Relaxed surfaces of FeMn4Te5 (R-3m)

Miller indices refer to the conventional cell with roughly a = 4.1 Å, c = 49.1 Å. A slab's termination, or an adsorbate's site, needn't be the most stable one. Unless it was free, the lattice is the bulk crystal's, which may come from another functional.

A (10-17) slab (8 Fe, 32 Mn and 40 Te atoms, net moment 31.4 μB), relaxed in r2SCAN:
80
Lattice="8.2695 0 0 -2.0674 18.3235 0 0 0 27.0274" pbc="T T F"
Te -0.017 6.123 8.052
Te -0.055 13.771 8.239
Te 4.104 13.765 8.205
Te 0.027 2.488 8.324
Te 4.118 2.556 8.322
Te 6.115 10.193 8.345
Te 1.986 10.139 8.406
Te 4.108 6.356 8.701
Te 4.054 17.549 8.777
Te 0.083 17.515 8.879
Mn 2.039 4.347 8.97
Mn 6.244 4.302 8.972
Mn 2.049 15.441 9.013
Mn 6.159 15.593 8.962
Mn 6.39 7.647 9.268
Mn 1.804 7.609 9.374
Fe -0.021 0.374 9.725
Mn 2.053 12.659 9.842
Mn 6.149 12.724 9.858
Fe 2.225 1.67 9.999
Fe 6.13 1.642 10.136
Mn 4.09 9.56 10.131
Mn -0.126 9.865 10.159
Mn 4.193 6.174 11.575
Mn 4.095 17.261 11.554
Te 2.036 4.107 11.722
Te 6.235 4.118 11.719
Te 6.155 15.218 11.742
Mn -0.066 17.255 11.658
Te 2.063 15.268 11.755
Te 4.147 11.728 11.857
Te 0.026 11.847 11.945
Te 4.085 0.896 12.047
Te 6.339 8.108 11.969
Te 2.096 8.059 12.061
Mn 0.033 6.086 12.221
Te -0.081 0.77 12.305
Mn 4.115 14.207 13.449
Fe 4.135 3.302 13.451
Mn 2.094 10.558 13.543
Mn -0.026 14.297 13.484
Fe 0 3.229 13.577
Mn 6.222 10.647 13.578
Te 4.216 5.761 14.723
Mn 4.102 0.445 14.807
Te 0.049 5.635 14.981
Te -0.028 16.796 14.966
Te 2.042 13.007 15.082
Te 3.997 16.746 15.059
Te 6.19 13.127 15.17
Te 2.099 2.424 15.306
Te 6.169 2.413 15.308
Te 0.004 9.586 15.272
Te 4.182 9.637 15.286
Mn 2.133 7.6 15.37
Mn 8.212 0.357 15.452
Mn 6.242 7.594 15.473
Fe 6.274 4.889 16.892
Mn 2.194 14.989 16.869
Mn 6.247 15.294 16.897
Fe 1.91 4.861 17.028
Mn 4.188 12.13 17.169
Mn 0.014 12.196 17.186
Fe 4.156 6.157 17.302
Mn 0.263 17.246 17.653
Mn 3.947 17.207 17.759
Mn 0.018 9.413 18.015
Mn 2.096 2.184 18.058
Mn 6.16 2.229 18.056
Te 1.985 7.34 18.149
Mn 4.178 9.262 18.065
Te 0.027 0.175 18.326
Te 6.283 7.305 18.25
Te 0.081 14.715 18.622
Te 0.017 3.975 18.705
Te 4.107 4.043 18.703
Te 4.222 14.662 18.683
Te 2.122 11.084 18.788
Te 6.233 11.089 18.823
Te 4.152 0.408 18.976

A (10-17) slab (8 Fe, 32 Mn and 40 Te atoms, net moment 31.8 μB), relaxed in r2SCAN:
80
Lattice="8.2695 0 0 -2.0674 18.3235 0 0 0 27.0274" pbc="T T F"
Te -0.052 6.131 8.049
Te -0.097 13.781 8.234
Te 4.058 13.794 8.183
Te 0.008 2.505 8.333
Te 4.095 2.575 8.346
Te 6 10.211 8.283
Te 1.906 10.135 8.404
Te 4.05 6.382 8.709
Te 4.026 17.567 8.786
Te 0.06 17.527 8.895
Mn 6.219 4.328 8.98
Mn 2.016 4.364 8.992
Mn 2.009 15.448 9.021
Mn 6.129 15.604 8.963
Mn 6.342 7.674 9.22
Mn 1.729 7.62 9.424
Fe -0.04 0.382 9.721
Mn 2.026 12.652 9.824
Mn 6.093 12.728 9.827
Fe 2.187 1.681 10.031
Fe 6.125 1.662 10.132
Mn 4.015 9.557 10.114
Mn -0.253 9.949 10.086
Mn 4.226 6.202 11.569
Mn 4.088 17.24 11.551
Te 2.029 4.097 11.744
Te 6.222 4.128 11.731
Te 6.135 15.21 11.742
Mn -0.09 17.238 11.676
Te 4.157 11.73 11.843
Te 2.051 15.272 11.761
Te 6.388 8.126 11.927
Te 0.042 11.851 11.946
Te 4.081 0.878 12.045
Te 2.145 8.039 12.098
Mn 0.049 6.087 12.219
Te 8.165 0.765 12.309
Fe 4.132 3.273 13.446
Mn 2.104 10.565 13.532
Mn 4.104 14.2 13.464
Mn -0.037 14.29 13.495
Fe 0.002 3.258 13.581
Mn 6.233 10.654 13.563
Te 4.24 5.766 14.719
Mn 4.086 0.444 14.808
Te -0.077 16.816 14.929
Te 0.053 5.653 14.983
Te 2.026 13.003 15.082
Te 3.949 16.728 15.1
Te 6.179 13.125 15.184
Te 2.106 2.434 15.284
Te 6.182 2.403 15.296
Te 0.017 9.583 15.266
Te 4.202 9.645 15.286
Mn 2.157 7.616 15.351
Mn 8.178 0.329 15.458
Mn 6.249 7.615 15.476
Fe 6.279 4.869 16.896
Mn 2.321 14.905 16.941
Mn 6.321 15.298 16.914
Fe 1.947 4.85 16.997
Mn 4.244 12.126 17.201
Mn 0.041 12.202 17.203
Fe 4.175 6.149 17.306
Mn 0.339 17.234 17.603
Mn 3.995 17.181 17.808
Mn 2.119 2.167 18.036
Mn 6.185 2.204 18.047
Mn 0.059 9.407 18.007
Te 2.007 7.328 18.133
Mn 4.208 9.251 18.065
Te 6.311 7.288 18.241
Te 0.085 0.149 18.318
Te 0.162 14.72 18.623
Te 0.04 3.956 18.681
Te 4.127 4.026 18.695
Te 4.336 14.644 18.745
Te 2.165 11.074 18.793
Te 6.279 11.061 18.844
Te 4.187 0.4 18.979

A (10-17) slab (8 Fe, 32 Mn and 40 Te atoms, net moment 32 μB), relaxed in r2SCAN with the first 26 atoms held:
80
Lattice="8.2695 0 0 -2.0674 18.3235 0 0 0 27.3558" pbc="T T F"
Mn 2.067 9.303 11.846
Mn 6.202 9.303 11.846
Fe 0 16.691 12.084
Fe 4.135 16.691 12.084
Mn 0 5.755 12.323
Mn 4.135 5.755 12.323
Te 2.067 11.872 13.212
Te 6.202 11.872 13.212
Te 2.067 0.813 13.514
Te 6.202 0.813 13.514
Mn 0 13.884 13.522
Mn 4.135 13.884 13.522
Te 0 8.345 13.678
Te 4.135 8.345 13.678
Mn 0 2.806 13.834
Mn 4.135 2.806 13.834
Te 2.067 15.878 13.842
Te 6.202 15.878 13.842
Te 2.067 4.819 14.143
Te 6.202 4.819 14.143
Mn 0 10.936 15.033
Mn 4.135 10.936 15.033
Fe 0 0 15.271
Fe 4.135 0 15.271
Mn 2.067 7.388 15.51
Mn 6.202 7.388 15.51
Te 1.094 15.87 6.915
Te 5.209 15.863 6.965
Te -0.059 5.461 7.327
Te 1.988 1.711 7.644
Te 6.111 1.698 7.676
Mn 6.101 18.259 7.727
Mn 1.959 18.248 7.758
Fe 3.099 15.744 8.609
Fe -0.993 15.788 8.563
Mn -0.015 7.655 8.889
Mn 1.709 4.066 8.965
Mn 6.465 4.052 8.991
Mn 4.13 8.006 9.338
Te 4.124 10.559 9.769
Te -0.004 10.242 9.908
Te -1.984 17.626 10.436
Te 2.118 17.563 10.444
Mn 2.119 1.305 10.496
Mn 6.105 1.308 10.533
Te 2.09 6.724 10.478
Te 6.162 6.734 10.5
Mn 2.015 12.323 10.477
Mn 6.234 12.304 10.481
Te -0.032 14.191 10.547
Te 4.117 14.224 10.615
Te 4.112 3.384 10.771
Te -0.019 3.258 11.018
Te 4.154 13.433 16.338
Te 0.023 13.307 16.585
Te 0.018 2.467 16.741
Te 4.167 2.5 16.809
Mn 6.3 15.383 16.823
Mn 2.12 4.368 16.879
Mn 6.171 4.387 16.875
Te 2.045 9.966 16.878
Te 6.242 9.957 16.856
Mn 2.015 15.386 16.86
Te 4.051 17.388 16.919
Te -0.05 17.451 16.912
Te 4.138 6.449 17.448
Te 0.011 6.132 17.587
Mn 0.005 8.684 18.018
Mn 2.426 12.625 18.391
Mn 5.939 12.639 18.365
Mn 4.15 9.036 18.467
Fe 1.036 0.947 18.747
Fe 5.128 0.903 18.792
Mn 0.108 16.766 19.597
Mn 4.236 16.755 19.629
Te 2.147 14.98 19.711
Te 6.293 14.993 19.68
Te 4.193 11.23 20.029
Te 3.04 0.82 20.441
Te 7.195 0.828 20.391

A (1 0 -1 10) slab (4 Fe, 16 Mn and 20 Te atoms, net moment 15.5 μB), relaxed in r2SCAN with the first 17 atoms held:
40
Lattice="4.1347 0 0 0 20.2091 0 0 0 24.9085" pbc="T T F"
Te 0 5.931 10.126
Mn 2.067 7.95 10.127
Te 0 9.986 10.116
Mn 0 0.746 10.962
Te 2.067 2.764 10.964
Te 2.067 18.918 10.974
Mn 0 12.738 11.06
Fe 2.067 5.405 11.989
Te 0 15.51 11.989
Mn 0 18.281 12.919
Te 2.067 8.045 13.015
Mn 0 10.064 13.017
Te 2.067 12.101 13.005
Te 0 0.824 13.863
Mn 2.067 2.86 13.852
Te 0 4.879 13.853
Mn 2.067 14.853 13.949
Te 2.067 4.131 7.11
Te 2.067 8 7.125
Mn 0 6.103 7.395
Te 0 17.141 7.82
Te 0 0.772 8.061
Mn 2.067 19.135 8.235
Mn 2.067 10.351 8.334
Fe 0 3.329 8.822
Te 2.067 13.084 8.855
Mn 0 14.768 8.964
Mn 2.067 16.526 9.855
Te 2.067 17.538 14.745
Fe 0 7.266 15.246
Fe 2.067 8.618 15.606
Mn 2.067 12.295 15.738
Mn 2.067 0.166 16.137
Te 0 10.245 16.057
Te 0 14.228 16.08
Mn 0 17.038 16.547
Mn 0 4.675 16.601
Te 2.067 2.882 16.792
Te 2.067 6.624 17.155
Te 0 19.399 17.77

A (10-14) slab (3 Fe, 12 Mn and 15 Te atoms, net moment 12 μB), relaxed in r2SCAN:
30
Lattice="4.1347 0 0 0 16.9923 0 0 0 24.3925" pbc="T T F"
Te 0 14.489 7.125
Te 0 1.37 7.85
Mn 2.067 16.487 7.803
Te 2.067 5.274 8.173
Fe 2.067 13.953 8.806
Mn 0 3.604 9.335
Mn 0 6.613 9.316
Te 0 9.298 9.308
Mn 2.067 10.988 10.379
Mn 0 0.905 10.639
Te 0 12.823 10.552
Te 2.067 15.988 10.588
Mn 2.067 8.223 11.121
Te 2.067 2.82 11.317
Te 0 6.484 12.196
Fe 0 14.98 12.196
Te 2.067 10.148 13.076
Mn 2.067 4.745 13.272
Te 0 0.145 13.841
Mn 0 12.063 13.754
Te 2.067 13.972 13.804
Mn 2.067 1.98 14.014
Te 0 3.67 15.085
Mn 0 6.355 15.077
Mn 0 9.364 15.057
Fe 2.067 16.007 15.587
Te 2.067 7.694 16.219
Te 0 11.598 16.543
Mn 2.067 13.474 16.589
Te 0 15.471 17.268
